Relaxed surfaces of Ga3Mn2 (P4/mmm)

Miller indices refer to the conventional cell with roughly a = 2.8 Å, c = 9.5 Å. A slab's termination, or an adsorbate's site, needn't be the most stable one. Unless it was free, the lattice is the bulk crystal's, which may come from another functional.

A (001) slab (6 Ga and 4 Mn atoms), relaxed in r2SCAN:
10
Lattice="2.8063 0 0 0 2.8063 0 0 0 30.9549" pbc="T T F"
Ga 0 0 7.073
Mn 1.403 1.403 8.87
Ga 0 0 10.661
Mn 1.403 1.403 12.446
Ga 0 0 14.23
Ga 0 0 16.726
Mn 1.403 1.403 18.509
Ga 0 0 20.294
Mn 1.403 1.403 22.085
Ga 0 0 23.882

A (102) slab (15 Ga and 10 Mn atoms), relaxed in r2SCAN:
25
Lattice="2.8063 0 0 0 11.1086 0 0 0 25.2291" pbc="T T F"
Ga 0 3.079 7.405
Mn 1.403 0.868 7.566
Ga 0 9.802 7.648
Mn 1.403 7.626 8.067
Ga 0 5.431 8.218
Ga 0 1.598 9.736
Mn 1.403 10.523 9.988
Ga 0 8.358 10.24
Mn 1.403 6.132 10.478
Ga 0 3.923 10.616
Ga 0 0.175 12.105
Mn 1.403 9.085 12.415
Ga 0 6.855 12.614
Mn 1.403 4.626 12.812
Ga 0 2.427 13.123
Ga 0 9.787 14.611
Mn 1.403 7.578 14.75
Ga 0 5.353 14.987
Mn 1.403 3.188 15.24
Ga 0 1.004 15.492
Ga 0 8.279 17.01
Mn 1.403 6.084 17.16
Ga 0 3.909 17.58
Mn 1.403 1.734 17.661
Ga 0 10.632 17.823

A (103) slab (15 Ga and 10 Mn atoms), relaxed in r2SCAN:
25
Lattice="2.8063 0 0 0 12.7584 0 0 0 23.1746" pbc="T T F"
Ga 0 4.737 7.109
Mn 1.403 6.912 7.239
Ga 0 9.142 7.27
Mn 1.403 11.283 7.578
Ga 0 0.719 7.71
Ga 0 2.818 9.045
Mn 1.403 5.035 9.394
Ga 0 7.255 9.524
Mn 1.403 9.44 9.723
Ga 0 11.631 9.818
Ga 0 0.916 11.216
Mn 1.403 3.123 11.349
Ga 0 5.352 11.587
Mn 1.403 7.58 11.824
Ga 0 9.787 11.957
Ga 0 11.831 13.356
Mn 1.403 1.263 13.45
Ga 0 3.448 13.649
Mn 1.403 5.668 13.779
Ga 0 7.885 14.128
Ga 0 9.985 15.464
Mn 1.403 12.179 15.596
Ga 0 1.562 15.903
Mn 1.403 3.792 15.934
Ga 0 5.966 16.064

A (108) slab (30 Ga and 20 Mn atoms), relaxed in r2SCAN:
50
Lattice="2.8063 0 0 0 24.4114 0 0 0 28.5133" pbc="T T F"
Ga 0 2.119 7.334
Mn 1.403 4.093 8.376
Ga 0 24.142 8.398
Ga 0 6.145 9.272
Ga 0 21.61 9.349
Mn 1.403 1.612 9.666
Mn 1.403 8.036 10.362
Ga 0 19.063 10.354
Mn 1.403 23.517 10.59
Ga 0 3.6 10.656
Ga 0 10.02 11.328
Ga 0 16.563 11.333
Mn 1.403 20.993 11.543
Mn 1.403 5.524 11.68
Ga 0 1.042 11.813
Ga 0 14.023 12.34
Ga 0 7.521 12.577
Mn 1.403 18.486 12.561
Ga 0 22.933 12.798
Mn 1.403 2.994 12.899
Ga 0 11.456 13.366
Mn 1.403 15.961 13.519
Ga 0 20.407 13.757
Ga 0 4.988 13.871
Mn 1.403 0.459 14.001
Mn 1.403 13.415 14.511
Ga 0 8.886 14.642
Ga 0 17.878 14.757
Mn 1.403 22.325 14.995
Ga 0 2.418 15.146
Mn 1.403 10.881 15.613
Ga 0 15.353 15.715
Ga 0 6.353 15.935
Mn 1.403 19.8 15.952
Ga 0 24.263 16.172
Ga 0 12.832 16.7
Mn 1.403 8.35 16.832
Mn 1.403 17.292 16.97
Ga 0 3.854 17.184
Ga 0 21.723 17.181
Ga 0 10.274 17.856
Mn 1.403 14.768 17.923
Mn 1.403 5.837 18.15
Ga 0 19.222 18.159
Mn 1.403 12.262 18.846
Ga 0 7.729 19.239
Ga 0 16.675 19.164
Mn 1.403 9.781 20.137
Ga 0 14.143 20.115
Ga 0 11.754 21.179
